Relaxed point defects in CaSiP2 (P41212)

Each is one defect in a periodic cell, named by the atoms that it adds and removes. Nearby atoms may have rearranged, and its site needn't be the most stable one. Unless it was free, the lattice is the bulk crystal's, which may come from another functional.

Co in place of one Si atom (Ca32CoP64Si31, charge +1), relaxed in r2SCAN:
128
Lattice="7.1848 7.1848 0 -7.1848 7.1848 0 0 0 26.2402" pbc="T T T"
P -0.833 6.324 0.003
P -0.833 13.505 0.015
P -4.556 6.336 0.202
P 2.631 6.34 0.207
Si -0.902 4.399 1.161
Si -0.907 11.579 1.173
Si 2.698 4.401 1.311
Si 2.699 11.59 1.315
Ca -2.675 8.276 1.677
Ca 4.513 8.281 1.683
Ca 0.885 1.09 1.805
Ca 0.883 8.274 1.821
P -2.644 4.054 2.566
P 0.849 4.09 2.555
P -2.652 11.233 2.57
P 0.85 11.274 2.561
P -4.442 7.688 3.995
P -0.947 7.652 3.981
P 2.744 7.689 3.997
P 6.24 7.651 3.979
Ca -4.473 4.684 4.765
Ca 2.709 4.686 4.765
Ca -0.921 4.696 4.893
Ca -0.922 11.88 4.892
Si -6.294 8.007 5.242
Si 0.891 8.007 5.244
Si -2.687 7.998 5.391
Si 4.501 7.998 5.391
P 0.956 2.759 6.345
P 0.955 9.945 6.346
P -2.76 9.927 6.54
P 4.427 9.927 6.539
P -6.21 6.228 6.575
P 0.974 6.228 6.576
P -2.796 6.241 6.791
P 4.39 6.241 6.79
Si -0.832 2.671 7.712
Si -0.833 9.855 7.711
Si -0.839 6.301 7.865
Si -0.838 13.485 7.864
Ca -4.72 8.114 8.264
Ca 2.464 8.115 8.263
Ca 2.477 4.481 8.374
Ca 2.477 11.666 8.374
P -0.496 0.944 9.133
P -0.535 4.44 9.092
P -0.497 8.13 9.133
P -0.536 11.624 9.09
P -4.131 6.352 10.605
P 3.047 6.351 10.605
P -4.092 9.846 10.564
P 3.099 9.845 10.56
Ca -1.12 6.305 11.29
Ca 6.055 6.305 11.282
Ca -1.126 2.675 11.411
Ca -1.131 9.86 11.409
Si -4.432 4.488 11.821
Si 2.746 4.49 11.824
Si -4.429 8.121 11.981
Si 2.755 8.122 11.978
P 0.793 4.554 12.909
P 0.794 11.739 12.897
P -2.621 4.563 13.117
P 4.558 4.563 13.118
P 0.831 0.869 13.16
P 0.83 8.052 13.157
P 4.542 8.031 13.349
P -2.641 8.032 13.351
Si 0.901 2.799 14.306
Si 0.907 9.985 14.294
Si -2.705 2.784 14.448
Si -2.709 9.969 14.448
Ca -4.521 6.1 14.772
Ca 2.66 6.102 14.779
Ca -0.893 6.114 14.903
Ca -0.889 13.302 14.879
P -0.856 3.105 15.702
P 2.643 3.141 15.722
P -0.851 10.294 15.689
P 2.643 10.33 15.715
P -6.261 6.737 17.1
P 0.926 6.706 17.106
P 4.462 6.762 17.145
P -2.791 6.748 17.155
Ca -2.686 9.698 17.848
Ca 4.462 9.726 17.878
Ca 0.904 2.523 18.03
Ca 0.908 9.637 17.981
Si 6.308 6.336 18.366
Si -0.922 6.375 18.366
Si -4.563 6.374 18.52
Si 2.685 6.385 18.495
P -0.974 4.43 19.463
P -0.975 11.599 19.478
P 2.777 4.443 19.639
P -0.928 0.945 19.747
P -4.407 4.451 19.68
P -1.003 8.145 19.706
P 2.772 8.135 19.91
P -4.579 8.087 20.064
Si 0.84 4.509 20.787
Si 0.833 11.647 20.805
Co 0.741 0.8 21.01
Si 0.819 8.066 20.983
Ca -2.44 6.238 21.443
Ca 4.696 6.259 21.414
Ca -2.446 2.688 21.527
Ca -2.555 9.888 21.522
P 0.591 2.677 22.093
P 0.507 6.214 22.239
P 0.49 9.917 22.226
P 0.5 13.422 22.202
P -3.113 4.515 23.668
P 4.094 4.527 23.674
P -3.061 8.017 23.709
P 4.15 8.019 23.708
Ca -6.079 8.061 24.411
Ca 1.125 4.506 24.54
Ca 1.119 8.048 24.457
Ca 1.102 11.681 24.562
Si -2.746 9.876 24.936
Si 4.428 9.879 24.938
Si -2.764 6.25 25.088
Si 4.425 6.255 25.097
P -0.792 2.645 25.992
P -0.796 9.818 26.014
P 2.614 2.625 26.208
P 2.616 9.805 26.224

Co in place of one Si atom (Ca32CoP64Si31, charge +3, atomic moments summing to 1.2 μB), relaxed in r2SCAN:
128
Lattice="7.1848 7.1848 0 -7.1848 7.1848 0 0 0 26.2402" pbc="T T T"
P -0.827 6.334 0.002
P -4.547 6.344 0.189
P 2.641 6.349 0.202
Si -0.897 4.41 1.16
Si -0.9 11.586 1.162
Si 2.709 4.412 1.304
Si 2.711 11.602 1.307
Ca -2.662 8.285 1.657
Ca 4.526 8.285 1.663
Ca 0.897 1.094 1.779
Ca 0.892 8.283 1.79
P 0.859 4.089 2.543
P 0.859 11.279 2.545
P -2.637 4.082 2.573
P -2.641 11.266 2.573
P -4.443 7.694 3.972
P -0.92 7.662 3.958
P 2.742 7.695 3.974
P 6.267 7.662 3.954
Ca -4.493 4.696 4.733
Ca 2.691 4.699 4.733
Ca -0.881 4.722 4.845
Ca -0.882 11.906 4.845
Si -6.281 8.019 5.239
Si 0.903 8.02 5.241
Si -2.672 7.99 5.324
Si 4.516 7.991 5.324
P 0.954 2.773 6.336
P 0.954 9.958 6.338
P -6.194 6.234 6.563
P 0.99 6.234 6.565
P -2.772 9.878 6.593
P 4.414 9.878 6.592
P -2.781 6.249 6.795
P 4.405 6.25 6.794
Si -0.81 2.667 7.725
Si -0.811 9.851 7.725
Si -0.811 6.296 7.868
Si -0.81 13.481 7.866
Ca -4.777 8.112 8.326
Ca 2.408 8.113 8.325
Ca 2.462 4.481 8.405
Ca 2.461 11.667 8.406
P -0.508 0.937 9.139
P -0.538 4.437 9.098
P -0.509 8.122 9.141
P -0.54 11.622 9.096
P -4.133 6.345 10.605
P 3.039 6.346 10.608
P -4.095 9.842 10.566
P 3.095 9.842 10.563
Ca -1.124 6.301 11.309
Ca 6.046 6.302 11.298
Ca -1.13 2.67 11.427
Ca -1.134 9.855 11.425
Si -4.437 4.484 11.824
Si 2.74 4.483 11.827
Si -4.433 8.116 11.981
Si 2.75 8.119 11.981
P 0.79 4.549 12.91
P 0.79 11.734 12.896
P -2.624 4.557 13.117
P 4.552 4.558 13.119
P 0.827 0.864 13.156
P 0.827 8.048 13.161
P -2.644 8.026 13.349
P 4.535 8.026 13.352
Si 0.901 2.791 14.301
Si 0.902 9.981 14.292
Si -2.707 2.778 14.447
Si -2.712 9.962 14.444
Ca -4.521 6.099 14.755
Ca 2.658 6.098 14.771
Ca -0.892 6.108 14.891
Ca -0.891 13.299 14.864
P -0.856 3.1 15.696
P 2.642 3.132 15.718
P -0.856 10.292 15.688
P 2.641 10.328 15.712
P -6.261 6.726 17.084
P 0.925 6.666 17.106
P 4.469 6.755 17.149
P -2.779 6.73 17.154
Ca -2.682 9.688 17.82
Ca 4.475 9.722 17.844
Ca 0.904 9.595 17.931
Ca 0.899 2.515 17.995
Si 6.319 6.322 18.352
Si -0.917 6.361 18.375
Si -4.563 6.353 18.48
Si 2.689 6.373 18.486
P -0.97 4.417 19.494
P -0.971 11.604 19.493
P -0.928 0.936 19.736
P 2.806 4.438 19.663
P -4.394 4.477 19.717
P -1 8.152 19.693
P 2.776 8.144 19.888
P -4.6 8.036 20.07
Si 0.862 4.541 20.783
Si 0.837 11.633 20.803
Co 0.731 0.851 21.033
Si 0.824 8.081 20.97
Ca 4.686 6.272 21.417
Ca -2.497 2.685 21.507
Ca -2.378 6.248 21.468
Ca -2.535 9.885 21.522
P 0.631 2.699 22.096
P 0.548 6.236 22.236
P 0.503 9.919 22.227
P 0.559 13.439 22.169
P -3.087 4.518 23.66
P 4.099 4.529 23.659
P -3.062 8.024 23.705
P 4.16 8.026 23.701
Ca -6.089 8.063 24.433
Ca 1.135 8.06 24.454
Ca 1.106 4.532 24.565
Ca 1.107 11.684 24.558
Si -2.736 9.882 24.928
Si 4.44 9.883 24.934
Si -2.752 6.256 25.081
Si 4.426 6.258 25.085
P -0.788 2.65 25.996
P -0.79 9.823 26.01
P 2.626 2.638 26.201
P 2.631 9.816 26.222
P -0.827 13.505 26.232

Co in place of one Si atom (Ca32CoP64Si31, charge -3, atomic moments summing to 2.1 μB), loosely relaxed in r2SCAN:
128
Lattice="7.1848 7.1848 0 -7.1848 7.1848 0 0 0 26.2402" pbc="T T T"
P 6.328 6.332 0.036
P -0.859 6.338 0.06
P -4.564 6.338 0.218
P 2.616 6.35 0.214
Si -0.925 4.403 1.184
Si -0.926 11.588 1.176
Si 2.676 4.412 1.306
Si 2.685 11.593 1.325
Ca -2.692 8.29 1.67
Ca 4.495 8.281 1.672
Ca 0.865 1.08 1.771
Ca 0.865 8.266 1.777
P -2.668 4.057 2.599
P 0.836 4.096 2.574
P -2.672 11.252 2.584
P 0.831 11.282 2.573
P -4.455 7.697 4.01
P -0.952 7.669 3.995
P 2.729 7.698 4.011
P 6.233 7.668 3.994
Ca -4.489 4.683 4.783
Ca 2.694 4.683 4.779
Ca -0.933 4.699 4.9
Ca -0.936 11.884 4.897
Si -6.303 8.01 5.266
Si 0.881 8.01 5.267
Si -2.695 8 5.405
Si 4.49 8 5.405
P 0.948 2.773 6.352
P 0.947 9.959 6.352
P -2.762 9.933 6.547
P 4.424 9.932 6.549
P 0.96 6.213 6.578
P 0.959 13.397 6.577
P -2.799 6.237 6.795
P 4.385 6.237 6.793
Si -0.834 2.679 7.724
Si -0.835 9.864 7.723
Si -0.844 6.297 7.884
Si -0.845 13.482 7.883
Ca -4.744 8.111 8.281
Ca 2.441 8.111 8.28
Ca 2.458 4.481 8.404
Ca 2.457 11.666 8.404
P -0.505 0.944 9.115
P -0.549 4.439 9.089
P -0.505 8.13 9.115
P -0.551 11.624 9.089
P -4.126 6.348 10.583
P 3.057 6.35 10.585
P -4.086 9.843 10.551
P 3.098 9.843 10.55
Ca -1.109 6.308 11.289
Ca 6.074 6.308 11.289
Ca -1.129 2.677 11.401
Ca -1.129 9.862 11.402
Si -4.423 4.489 11.802
Si 2.761 4.49 11.802
Si -4.416 8.111 11.957
Si 2.767 8.113 11.959
P 0.805 4.547 12.881
P 0.807 11.732 12.882
P 0.842 0.859 13.124
P -2.612 4.567 13.094
P 0.843 8.045 13.129
P -2.613 11.754 13.095
P -2.626 8.024 13.316
P 4.557 8.025 13.317
Si 0.913 2.787 14.278
Si 0.916 9.974 14.281
Si -2.685 2.78 14.425
Si -2.696 9.965 14.421
Ca -4.503 6.091 14.798
Ca 2.683 6.089 14.809
Ca -0.879 6.093 14.934
Ca -0.874 13.292 14.927
P -0.836 3.083 15.675
P 2.652 3.121 15.683
P -0.844 10.279 15.667
P 2.662 10.31 15.685
P -6.225 6.703 17.094
P -2.748 6.711 17.088
P 0.95 6.732 17.081
P 4.472 6.729 17.086
Ca -2.716 9.71 17.905
Ca 4.491 9.718 17.935
Ca 0.936 9.655 18.024
Ca 0.943 2.543 18.125
Si -0.895 6.338 18.347
Si 6.303 6.353 18.349
Si -4.48 6.344 18.504
Si 2.705 6.342 18.491
P -0.945 4.412 19.419
P -0.948 11.602 19.449
P 2.748 4.42 19.589
P -4.414 4.43 19.678
P -0.954 8.141 19.683
P 6.249 8.109 19.706
P -4.379 8.066 19.924
P 2.804 8.139 19.875
Co 0.826 4.54 20.83
Si 0.831 11.687 20.82
Si -6.321 8.034 21.043
Si 0.856 8.057 21.004
Ca 4.621 6.241 21.33
Ca -2.306 6.236 21.379
Ca -2.604 9.897 21.442
Ca -2.196 2.728 21.514
P 0.7 2.691 22.235
P 0.491 9.937 22.191
P 0.584 6.277 22.29
P 0.454 13.376 22.256
P -3.076 4.527 23.678
P 4.089 4.531 23.682
P -3.066 8.014 23.718
P 4.124 8.035 23.71
Ca -6.104 8.075 24.347
Ca 1.108 4.493 24.394
Ca 1.082 8.069 24.364
Ca 1.122 11.688 24.503
Si -2.775 9.881 24.934
Si 4.42 9.883 24.945
Si -2.764 6.259 25.1
Si 4.407 6.265 25.088
P -0.819 2.644 26.041
P -0.821 9.829 26.026
P 2.595 2.628 26.225
P 2.602 9.815 26.233

Co in place of one Si atom (Ca32CoP64Si31, charge -2, atomic moments summing to 2.4 μB), loosely relaxed in r2SCAN:
128
Lattice="7.1848 7.1848 0 -7.1848 7.1848 0 0 0 26.2402" pbc="T T T"
P 6.327 6.331 0.035
P -0.859 6.335 0.059
P -4.563 6.337 0.216
P 2.616 6.348 0.212
Si -0.925 4.403 1.18
Si -0.925 11.588 1.172
Si 2.676 4.412 1.3
Si 2.685 11.593 1.319
Ca -2.691 8.287 1.639
Ca 4.496 8.279 1.641
Ca 0.864 1.076 1.74
Ca 0.863 8.263 1.746
P -2.668 4.051 2.597
P 0.836 4.09 2.572
P -2.671 11.246 2.581
P 0.832 11.276 2.572
P -4.452 7.691 3.994
P -0.953 7.655 3.98
P 2.732 7.691 3.995
P 6.232 7.654 3.979
Ca -4.491 4.688 4.742
Ca 2.694 4.688 4.737
Ca -0.932 4.695 4.871
Ca -0.934 11.88 4.867
Si -6.302 8.007 5.238
Si 0.883 8.007 5.239
Si -2.695 7.996 5.385
Si 4.49 7.997 5.385
P 0.949 2.757 6.347
P 0.948 9.943 6.347
P -2.762 9.924 6.541
P 4.423 9.924 6.543
P -6.221 6.227 6.574
P 0.965 6.228 6.574
P -2.802 6.241 6.788
P 4.382 6.24 6.786
Si -0.836 2.67 7.714
Si -0.837 9.855 7.714
Si -0.846 6.298 7.866
Si -0.847 13.482 7.865
Ca -4.725 8.113 8.272
Ca 2.46 8.112 8.271
Ca 2.476 4.48 8.377
Ca 2.475 11.665 8.379
P -0.502 0.94 9.133
P -0.538 4.439 9.091
P -0.502 8.126 9.133
P -0.539 11.624 9.091
P -4.084 9.846 10.541
P 3.098 9.844 10.542
P -4.12 6.346 10.585
P 3.063 6.346 10.584
Ca -1.103 6.309 11.339
Ca 6.08 6.31 11.338
Ca -1.123 2.673 11.431
Ca -1.122 9.858 11.433
Si -4.427 4.487 11.816
Si 2.757 4.488 11.818
Si -4.419 8.116 11.966
Si 2.764 8.114 11.967
P 0.8 4.544 12.886
P 0.802 11.729 12.886
P 0.838 0.86 13.127
P -2.614 4.555 13.103
P 0.839 8.045 13.132
P -2.614 11.743 13.104
P -2.631 8.028 13.326
P 4.551 8.029 13.326
Si 0.91 2.787 14.292
Si 0.914 9.974 14.294
Si -2.691 2.777 14.446
Si -2.702 9.963 14.443
Ca -4.505 6.091 14.828
Ca 2.682 6.087 14.842
Ca -0.883 6.083 14.976
Ca -0.878 13.283 14.968
P -0.838 3.081 15.684
P 2.645 3.126 15.695
P -0.845 10.276 15.677
P 2.655 10.315 15.696
P -6.226 6.71 17.096
P -2.751 6.717 17.094
P 0.948 6.738 17.084
P 4.469 6.729 17.096
Ca -2.722 9.717 17.93
Ca 0.935 9.66 18.048
Ca 4.489 9.722 17.955
Ca 0.941 2.545 18.146
Si -0.896 6.343 18.354
Si 6.305 6.358 18.357
Si -4.483 6.347 18.51
Si 2.7 6.346 18.501
P -0.946 4.417 19.422
P -0.951 11.607 19.451
P 2.745 4.424 19.594
P -4.411 4.432 19.681
P -0.956 8.144 19.687
P 6.245 8.114 19.709
P -4.379 8.071 19.926
P 2.806 8.143 19.881
Co 0.822 4.543 20.83
Si 0.832 11.695 20.819
Si -6.323 8.037 21.042
Si 0.856 8.058 21.006
Ca 4.622 6.243 21.334
Ca -2.307 6.238 21.382
Ca -2.597 9.898 21.45
Ca -2.21 2.731 21.515
P 0.689 2.695 22.23
P 0.493 9.943 22.187
P 0.582 6.277 22.286
P 0.449 13.38 22.256
P -3.078 4.531 23.676
P 4.088 4.533 23.68
P -3.066 8.016 23.719
P 4.122 8.037 23.712
Ca -6.104 8.079 24.332
Ca 1.083 8.073 24.349
Ca 1.107 4.496 24.385
Ca 1.122 11.691 24.493
Si -2.774 9.884 24.93
Si 4.421 9.888 24.94
Si -2.764 6.259 25.096
Si 4.407 6.265 25.084
P -0.817 2.647 26.035
P -0.82 9.831 26.022
P 2.595 2.631 26.219
P 2.602 9.817 26.227

Co in place of one Si atom (Ca32CoP64Si31, atomic moments summing to 0.8 μB), relaxed in r2SCAN:
128
Lattice="7.1848 7.1848 0 -7.1848 7.1848 0 0 0 26.2402" pbc="T T T"
P -0.845 6.328 0.018
P -0.838 13.511 0.019
P -4.564 6.342 0.196
P 2.629 6.349 0.215
Si -0.915 4.402 1.169
Si -0.913 11.584 1.17
Si 2.689 4.405 1.306
Si 2.688 11.598 1.31
Ca -2.684 8.281 1.661
Ca 4.503 8.288 1.671
Ca 0.874 1.084 1.776
Ca 0.874 8.273 1.8
P -2.66 4.062 2.573
P 0.842 4.092 2.56
P -2.66 11.24 2.571
P 0.842 11.277 2.563
P -4.45 7.693 3.994
P -0.953 7.655 3.982
P 2.736 7.693 3.998
P 6.234 7.656 3.98
Ca -4.484 4.689 4.756
Ca 2.701 4.689 4.753
Ca -0.929 4.696 4.883
Ca -0.929 11.882 4.882
Si -6.3 8.01 5.241
Si 0.884 8.009 5.243
Si -2.695 8 5.388
Si 4.493 8 5.389
P 0.949 2.761 6.345
P 0.949 9.947 6.346
P -2.763 9.928 6.539
P 4.423 9.928 6.54
P -6.218 6.23 6.575
P 0.967 6.23 6.576
P -2.803 6.243 6.789
P 4.383 6.244 6.788
Si -0.837 2.674 7.713
Si -0.839 9.858 7.712
Si -0.847 6.301 7.866
Si -0.846 13.486 7.865
Ca -4.725 8.116 8.27
Ca 2.46 8.117 8.269
Ca 2.475 4.482 8.376
Ca 2.473 11.668 8.378
P -0.504 0.945 9.132
P -0.54 4.442 9.092
P -0.505 8.13 9.133
P -0.541 11.626 9.091
P 3.047 6.349 10.601
P -4.131 6.35 10.6
P -4.096 9.847 10.559
P 3.096 9.846 10.557
Ca -1.115 6.308 11.308
Ca 6.061 6.308 11.301
Ca -1.125 2.675 11.42
Ca -1.131 9.86 11.418
Si -4.432 4.489 11.823
Si 2.745 4.489 11.826
Si -4.429 8.119 11.978
Si 2.757 8.119 11.977
P 0.794 4.549 12.913
P 0.795 11.734 12.898
P -2.619 4.56 13.115
P 4.558 4.561 13.115
P 0.832 0.866 13.154
P 0.833 8.048 13.153
P -2.64 8.03 13.344
P 4.545 8.03 13.343
Si 0.902 2.791 14.311
Si 0.907 9.978 14.297
Si -2.708 9.966 14.447
Si -2.699 2.781 14.45
Ca -4.517 6.092 14.792
Ca 2.669 6.097 14.806
Ca -0.892 6.104 14.935
Ca -0.89 13.292 14.91
P -0.853 3.097 15.706
P 2.646 3.133 15.719
P -0.853 10.285 15.688
P 2.648 10.317 15.71
P -6.253 6.716 17.086
P -2.769 6.699 17.148
P 0.937 6.696 17.119
P 4.455 6.732 17.141
Ca -2.697 9.661 17.872
Ca 4.469 9.682 17.915
Ca 0.917 9.638 17.993
Ca 0.92 2.529 18.067
Si 6.308 6.32 18.363
Si -0.907 6.356 18.381
Si -4.548 6.332 18.515
Si 2.693 6.382 18.521
P -0.952 4.42 19.491
P -0.976 11.567 19.451
P 2.766 11.573 19.633
P 2.767 4.453 19.667
P -0.996 8.141 19.699
P -0.871 0.884 19.751
P 2.795 8.138 19.924
P -4.553 8.05 19.981
Si 0.83 11.646 20.792
Si 0.846 4.548 20.853
Si 0.827 8.09 20.986
Co 0.798 0.904 21.052
Ca -2.498 6.237 21.4
Ca 4.741 6.241 21.401
Ca -2.323 2.673 21.534
Ca -2.615 9.872 21.497
P 0.573 13.433 22.134
P 0.658 2.776 22.206
P 0.484 6.276 22.247
P 0.467 9.93 22.213
P -3.109 4.515 23.665
P 4.096 4.534 23.676
P -3.061 8.019 23.713
P 4.15 8.022 23.711
Ca -6.093 8.083 24.344
Ca 1.113 8.071 24.425
Ca 1.1 4.523 24.511
Ca 1.098 11.706 24.509
Si -2.756 9.881 24.934
Si 4.423 9.882 24.94
Si -2.768 6.249 25.084
Si 4.421 6.257 25.097
P -0.809 2.643 26.015
P -0.802 9.826 26.013
P 2.603 2.63 26.207
P 2.601 9.817 26.219

Co in place of one Si atom (Ca32CoP64Si31, charge +2, atomic moments summing to 0.8 μB), relaxed in r2SCAN:
128
Lattice="7.1848 7.1848 0 -7.1848 7.1848 0 0 0 26.2402" pbc="T T T"
P -0.825 6.331 0.007
P -4.557 6.349 0.198
P 2.644 6.348 0.204
Si -0.893 4.407 1.172
Si -0.882 11.599 1.158
Si 2.708 4.41 1.311
Si 2.709 11.602 1.319
Ca -2.664 8.298 1.702
Ca 4.523 8.288 1.704
Ca 0.898 1.1 1.829
Ca 0.892 8.294 1.847
P -2.636 4.066 2.565
P 0.862 4.096 2.555
P -2.631 11.265 2.553
P 0.859 11.298 2.558
P -4.434 7.703 3.992
P -0.941 7.661 3.98
P 2.749 7.701 3.994
P 6.246 7.661 3.976
Ca -4.465 4.699 4.772
Ca 2.719 4.697 4.768
Ca -0.913 4.706 4.899
Ca -0.915 11.891 4.898
Si -6.288 8.02 5.239
Si 0.896 8.019 5.242
Si -2.682 8.011 5.389
Si 4.506 8.012 5.386
P 0.96 2.772 6.337
P 0.96 9.958 6.337
P -2.753 2.756 6.529
P -2.754 9.942 6.529
P -6.205 6.24 6.569
P 0.98 6.239 6.571
P -2.791 6.254 6.784
P 4.394 6.255 6.781
Si -0.829 2.685 7.702
Si -0.83 9.87 7.701
Si -0.835 6.314 7.858
Si -0.835 13.499 7.856
Ca -4.715 8.127 8.257
Ca 2.47 8.128 8.255
Ca 2.482 4.49 8.367
Ca 2.48 11.678 8.367
P -0.494 0.958 9.122
P -0.531 4.452 9.082
P -0.494 8.145 9.121
P -0.534 11.637 9.08
P -4.131 6.365 10.591
P 3.039 6.357 10.59
P -4.102 9.853 10.562
P 3.095 9.858 10.551
Ca -1.126 6.317 11.262
Ca 6.045 6.316 11.256
Ca -1.133 2.687 11.387
Ca -1.142 9.873 11.385
Si -4.442 4.504 11.804
Si 2.737 4.499 11.814
Si -4.436 8.125 11.972
Si 2.749 8.129 11.957
P 0.781 4.564 12.897
P 0.786 11.759 12.881
P -2.634 4.582 13.104
P 4.549 4.58 13.111
P 0.821 8.059 13.132
P 0.828 0.873 13.161
P 4.534 8.034 13.333
P -2.652 8.04 13.351
Si 0.894 2.809 14.287
Si 0.903 9.992 14.251
Si -2.721 2.79 14.411
Si -2.723 9.982 14.427
Ca 2.643 6.12 14.743
Ca -4.536 6.12 14.773
Ca -0.921 6.12 14.873
Ca -0.884 13.322 14.872
P -0.879 3.1 15.676
P 2.629 3.155 15.712
P -0.847 10.308 15.654
P 2.631 10.332 15.677
P 0.885 6.643 17.085
P 4.458 6.647 17.153
P -6.256 6.804 17.197
P -2.837 6.832 17.198
Ca 4.435 9.622 17.797
Ca -2.627 9.832 17.77
Ca 0.819 2.547 17.949
Ca 0.889 9.594 17.888
Si 2.646 6.274 18.447
Si -0.957 6.39 18.368
Si 6.296 6.401 18.448
Si -4.549 6.262 18.549
P -1.025 4.451 19.473
P 2.738 11.423 19.502
P 2.725 4.298 19.605
P -1.009 11.694 19.603
P -1.047 8.175 19.697
P 2.707 8.114 19.771
P 6.102 8.193 19.816
P -4.603 7.515 20.568
Si 0.898 11.572 20.745
Si 0.8 4.517 20.761
Si 0.803 8.108 20.933
Co 0.578 0.949 21.104
Ca 4.218 6.239 21.403
Ca -2.656 2.686 21.489
Ca -2.114 6.225 21.607
Ca -2.515 9.873 21.552
P -5.718 6.296 21.982
P 0.412 2.787 22.129
P 0.797 6.253 22.199
P 0.552 9.921 22.223
P -3.06 4.511 23.683
P 4.164 4.516 23.671
P -3.022 8.028 23.726
P 4.169 8.021 23.71
Ca -6.095 8.093 24.42
Ca 1.126 8.066 24.484
Ca 1.112 4.537 24.584
Ca 1.169 11.681 24.56
Si -2.717 9.881 24.959
Si 4.455 9.871 24.952
Si -2.76 6.257 25.109
Si 4.429 6.257 25.091
P -0.772 2.645 26.007
P -0.764 9.828 26.017
P 2.628 2.634 26.202
P 2.635 9.817 26.226
P -0.801 13.507 26.195

C in place of one P atom (CCa32P63Si32, charge -1), relaxed in r2SCAN:
128
Lattice="7.1848 7.1848 0 -7.1848 7.1848 0 0 0 26.2402" pbc="T T T"
P -0.851 6.319 0.015
P -0.827 13.535 0.019
P 2.638 6.249 0.221
P -4.552 6.351 0.246
Si 2.727 4.14 1.126
Si -0.906 4.394 1.156
Si -0.925 11.59 1.168
Si 2.694 11.585 1.33
Ca 4.528 8.219 1.64
Ca -2.73 8.391 1.587
Ca 0.99 1.327 1.668
Ca 0.855 8.243 1.768
P 0.886 4.131 2.496
P -2.642 4.02 2.567
P -2.675 11.251 2.557
P 0.842 11.252 2.559
P 6.259 7.663 3.95
P -4.443 7.701 3.971
P -0.954 7.65 3.964
P 2.742 7.71 3.985
Ca -4.476 4.69 4.722
Ca 2.705 4.716 4.692
Ca -0.905 4.683 4.836
Ca -0.93 11.882 4.836
Si -6.29 8.007 5.216
Si 0.886 8.011 5.223
Si -2.69 8.004 5.367
Si 4.513 8.008 5.359
P 0.962 2.759 6.332
P 0.953 9.945 6.338
P -2.759 9.929 6.531
P 4.435 9.929 6.529
P -6.208 6.228 6.558
P 0.973 6.228 6.558
P -2.797 6.243 6.77
P 4.395 6.249 6.762
Si -0.825 2.672 7.696
Si -0.833 9.857 7.699
Si -0.841 6.298 7.845
Si -0.838 13.485 7.844
Ca -4.717 8.11 8.248
Ca 2.47 8.11 8.242
Ca 2.493 4.475 8.34
Ca 2.485 11.662 8.349
P -0.493 0.94 9.119
P -0.53 4.44 9.077
P -0.496 8.125 9.119
P -0.536 11.627 9.078
P -4.089 9.838 10.547
P 3.095 9.837 10.546
P -4.125 6.337 10.589
P 3.06 6.338 10.587
Ca -1.107 6.299 11.291
Ca 6.077 6.3 11.291
Ca -1.126 2.668 11.398
Ca -1.126 9.853 11.399
Si -4.429 4.479 11.815
Si 2.757 4.48 11.814
Si -4.419 8.107 11.965
Si 2.765 8.107 11.965
P 0.801 4.536 12.895
P 0.8 11.72 12.896
P 0.84 0.85 13.139
P -2.615 4.551 13.106
P 0.84 8.034 13.139
P -2.615 11.736 13.106
P -2.632 8.019 13.332
P 4.553 8.019 13.331
Si 0.909 2.777 14.292
Si 0.909 9.961 14.293
Si -2.698 2.77 14.438
Si -2.697 9.955 14.439
Ca -4.513 6.08 14.801
Ca 2.672 6.08 14.8
Ca -0.883 6.093 14.931
Ca -0.882 13.277 14.931
P -0.847 3.083 15.686
P 2.651 3.121 15.701
P -0.847 10.268 15.689
P 2.65 10.305 15.703
P -6.243 6.713 17.112
P -2.745 6.676 17.128
P 0.941 6.713 17.111
P 4.442 6.672 17.127
Ca -2.712 9.69 17.913
Ca 4.474 9.685 17.905
Ca 0.921 2.486 18.032
Ca 0.92 9.675 18.04
Si -0.895 6.357 18.38
Si 6.291 6.361 18.382
Si -4.5 6.371 18.526
Si 2.684 6.364 18.522
P -0.96 4.42 19.48
P -0.954 11.613 19.489
P -4.431 4.445 19.673
P 2.754 4.437 19.668
P -0.976 8.137 19.71
P 6.209 8.143 19.709
P -4.394 8.13 19.922
P 2.791 8.121 19.917
Si 0.83 4.505 20.852
Si 0.833 11.715 20.863
Si 0.835 0.886 21.011
Si 0.837 8.059 21.005
Ca -2.481 6.271 21.437
Ca 4.717 6.25 21.44
Ca -2.479 2.705 21.534
Ca -2.452 9.886 21.565
P 0.539 2.741 22.234
P 0.55 9.929 22.218
P 0.488 6.228 22.268
P 0.502 13.446 22.287
P -3.159 4.537 23.679
P 4.09 4.51 23.69
P 4.079 8.027 23.712
P -3.007 8.064 23.774
Ca 1.061 8.041 24.463
Ca 1.233 4.451 24.608
Ca -5.827 8.178 24.557
Ca 1.039 11.713 24.575
Si 4.413 9.885 24.923
Si -2.778 6.259 25.099
Si 4.411 6.251 25.088
Si -3.03 9.915 25.114
P -0.803 2.654 25.975
P -0.905 9.844 26.003
P 2.61 9.806 26.23
C -4.48 9.885 26.232
